Relaxed point defects in SbAsSe3 (Pnma)

Each is one defect in a periodic cell, named by the atoms that it adds and removes. Nearby atoms may have rearranged, and its site needn't be the most stable one. Unless it was free, the lattice is the bulk crystal's, which may come from another functional.

V in place of one As atom (As11Sb12Se36V, charge -1, atomic moments summing to 2.6 μB), relaxed in HSE06:
60
Lattice="9.6193 0 0 0 11.6165 0 0 0 13.8664" pbc="T T T"
Se 8.05 2.88 0.338
Se 8.053 10.646 0.338
Se 8.048 6.763 0.379
As 3.399 2.886 0.742
As 3.395 6.757 0.736
As 3.397 10.631 0.743
Se 4.792 1.002 1.639
Se 4.777 4.888 1.656
Se 4.779 8.748 1.652
Sb 0.297 0.969 1.843
Sb 0.295 8.722 1.845
Sb 0.301 4.839 1.859
Se 1.911 6.792 2.846
Se 1.921 2.911 2.857
Se 1.919 10.662 2.853
Se 6.707 2.897 4.06
Se 6.704 6.776 4.063
Se 6.73 10.664 4.062
Sb 5.148 0.975 5.099
Sb 5.122 4.816 5.077
Sb 5.124 8.705 5.062
Se 9.58 4.891 5.295
Se 9.585 8.743 5.281
Se 0.028 0.972 5.37
As 8.208 6.743 6.21
As 8.223 10.617 6.241
As 8.242 2.845 6.3
Se 3.255 6.774 6.509
Se 3.209 2.85 6.599
Se 3.17 10.697 6.63
Se 6.399 4.844 7.327
Se 6.361 8.733 7.318
Se 6.422 0.98 7.352
V 1.523 0.959 7.549
As 1.375 4.84 7.703
As 1.392 8.742 7.701
Se 0 2.915 8.519
Se 0.015 10.579 8.543
Se 9.602 6.735 8.588
Sb 4.521 6.772 8.725
Sb 4.469 2.887 8.849
Sb 4.46 10.652 8.863
Se 2.879 0.966 9.792
Se 2.86 4.833 9.812
Se 2.856 8.688 9.816
Se 7.684 0.957 10.974
Se 7.679 4.836 11.004
Se 7.684 8.695 10.999
Sb 9.316 2.905 11.947
Sb 9.321 10.643 11.939
Sb 9.334 6.777 12.007
Se 4.838 2.879 12.228
Se 4.832 6.737 12.209
Se 4.836 10.595 12.22
As 6.239 0.992 13.111
As 6.237 4.867 13.112
As 6.238 8.73 13.109
Se 1.58 0.982 13.471
Se 1.572 4.846 13.471
Se 1.573 8.726 13.46

V in place of one As atom (As11Sb12Se36V, charge -2, atomic moments summing to 3.1 μB), relaxed in HSE06:
60
Lattice="9.6193 0 0 0 11.6165 0 0 0 13.8664" pbc="T T T"
Se 8.035 2.89 0.356
Se 8.049 6.769 0.408
Se 8.062 10.655 0.359
As 3.443 2.967 0.749
As 3.412 6.861 0.735
As 3.405 10.719 0.751
Se 4.817 0.957 1.62
Se 4.806 4.835 1.631
Se 4.786 8.714 1.646
Sb 0.289 1.033 1.819
Sb 0.31 4.891 1.841
Sb 0.268 8.778 1.808
Se 1.925 2.944 2.85
Se 1.902 6.828 2.836
Se 1.911 10.703 2.837
Se 6.708 2.884 4.058
Se 6.691 6.771 4.056
Se 6.733 10.662 4.067
Sb 5.109 8.701 5.045
Sb 5.142 0.969 5.094
Sb 5.113 4.803 5.051
Se 9.58 4.895 5.279
Se 9.575 8.741 5.263
Se 0.047 0.974 5.386
As 8.207 6.745 6.189
As 8.232 10.61 6.239
As 8.248 2.849 6.299
Se 3.275 6.773 6.497
Se 3.216 2.842 6.602
Se 3.184 10.705 6.642
Se 6.381 4.839 7.318
Se 6.346 8.742 7.311
Se 6.419 0.982 7.352
V 1.541 0.959 7.543
As 1.368 4.85 7.707
As 1.391 8.741 7.709
Se 0.011 2.907 8.507
Se 0.025 10.585 8.541
Se 9.6 6.74 8.592
Sb 4.534 6.78 8.72
Sb 4.476 2.89 8.858
Sb 4.471 10.675 8.879
Se 2.873 0.975 9.785
Se 2.865 4.835 9.806
Se 2.858 8.7 9.807
Se 7.698 0.914 10.991
Se 7.684 4.8 11.023
Se 7.679 8.655 11.021
Sb 9.327 2.849 11.998
Sb 9.328 6.704 12.044
Sb 9.332 10.576 11.981
Se 4.819 2.921 12.243
Se 4.796 6.804 12.235
Se 4.819 10.626 12.229
As 6.224 0.887 13.103
As 6.207 4.773 13.119
As 6.204 8.652 13.101
Se 1.568 0.974 13.455
Se 1.57 4.838 13.456
Se 1.575 8.715 13.456

V in place of one As atom (As11Sb12Se36V, charge -3, atomic moments summing to 2.6 μB), relaxed in HSE06:
60
Lattice="9.6193 0 0 0 11.6165 0 0 0 13.8664" pbc="T T T"
Se 8.095 2.908 0.345
Se 8.119 10.631 0.344
Se 8.114 6.774 0.362
As 3.46 2.954 0.736
As 3.458 6.79 0.706
As 3.494 10.637 0.716
Se 4.834 1.039 1.629
Se 4.782 4.876 1.669
Se 4.79 8.767 1.68
Sb 0.352 4.89 1.899
Sb 0.318 8.76 1.868
Sb 0.309 0.984 1.988
Se 1.994 2.922 2.841
Se 1.964 6.811 2.84
Se 1.951 10.683 2.87
Se 6.67 2.951 3.905
Se 6.476 6.787 3.95
Se 6.717 10.617 3.885
Sb 5.273 0.956 4.876
Se 0.053 4.898 5.136
Sb 5.076 4.855 5.144
Sb 5.124 8.715 5.127
Se 0.075 8.693 5.18
Se 0.151 1.076 5.29
As 8.349 2.9 6.108
As 8.28 10.364 6.176
As 8.251 6.609 6.25
Se 3.295 6.812 6.589
Se 3.237 2.697 6.702
Se 3.083 10.752 6.878
Se 6.635 0.991 7.117
Se 6.502 4.895 7.283
Se 6.522 8.79 7.268
V 1.372 0.966 7.648
As 1.485 8.824 7.699
As 1.395 4.776 7.769
Se 9.502 2.95 8.441
Se 9.459 6.626 8.433
Se 9.493 10.535 8.426
Sb 4.875 2.357 8.612
Sb 4.2 6.743 9.023
Sb 4.177 11.23 9.191
Se 2.675 4.787 9.866
Se 2.534 8.56 9.93
Se 2.155 0.81 10.204
Se 7.823 0.966 11.006
Se 7.737 4.843 11.01
Se 7.75 8.711 11.018
Sb 9.452 2.927 11.999
Sb 9.403 6.817 11.979
Sb 9.595 10.749 11.974
Se 4.909 2.858 12.179
Se 4.873 6.726 12.227
Se 4.915 10.623 12.281
As 6.3 4.847 13.035
As 6.353 1.044 13.107
As 6.406 8.786 13.088
Se 1.502 0.98 13.507
Se 1.6 4.861 13.467
Se 1.618 8.724 13.461

V in place of one As atom (As11Sb12Se36V, charge -4, atomic moments summing to 2 μB), relaxed in HSE06:
60
Lattice="9.6193 0 0 0 11.6165 0 0 0 13.8664" pbc="T T T"
Se 8.042 2.886 0.384
Se 8.037 6.786 0.389
Se 8.035 10.647 0.369
As 3.437 10.739 0.744
As 3.411 3.074 0.762
As 3.409 6.874 0.796
Se 4.837 0.862 1.594
Se 4.817 8.643 1.647
Se 4.77 4.85 1.669
Sb 0.275 1.067 1.808
Sb 0.233 4.939 1.8
Sb 0.246 8.842 1.795
Se 1.871 2.973 2.846
Se 1.872 6.843 2.83
Se 1.895 10.715 2.836
Se 6.661 2.879 4.056
Se 6.692 6.781 4.066
Se 6.731 10.668 4.083
Sb 5.12 8.722 5.021
Sb 5.137 0.967 5.104
Sb 5.098 4.825 5.06
Se 9.575 4.866 5.258
Se 9.592 8.687 5.258
Se 0.034 0.939 5.379
As 8.323 6.801 6.175
As 8.378 2.944 6.263
As 8.357 10.655 6.252
Se 3.248 6.775 6.49
Se 3.203 2.84 6.611
Se 3.152 10.687 6.656
Se 6.279 8.733 7.345
Se 6.33 0.954 7.407
Se 6.322 4.822 7.351
V 1.543 0.964 7.547
As 1.441 4.845 7.765
As 1.462 8.737 7.756
Se 0.024 2.918 8.497
Se 0.048 10.602 8.534
Se 0.001 6.738 8.588
Sb 4.653 6.784 8.625
Sb 4.527 2.873 8.84
Sb 4.529 10.688 8.857
Se 2.878 0.978 9.763
Se 2.862 4.835 9.785
Se 2.878 8.68 9.791
Se 7.688 0.89 10.989
Se 7.684 4.771 11.037
Se 7.686 8.632 11.027
Sb 9.306 2.769 12.011
Sb 9.315 10.545 11.998
Sb 9.397 6.651 12.087
Se 4.807 6.796 12.195
Se 4.771 10.692 12.237
Se 4.737 3.015 12.259
As 6.133 0.83 13.12
As 6.182 4.763 13.06
As 6.218 8.563 13.071
Se 1.536 8.711 13.438
Se 1.564 0.975 13.455
Se 1.557 4.824 13.465
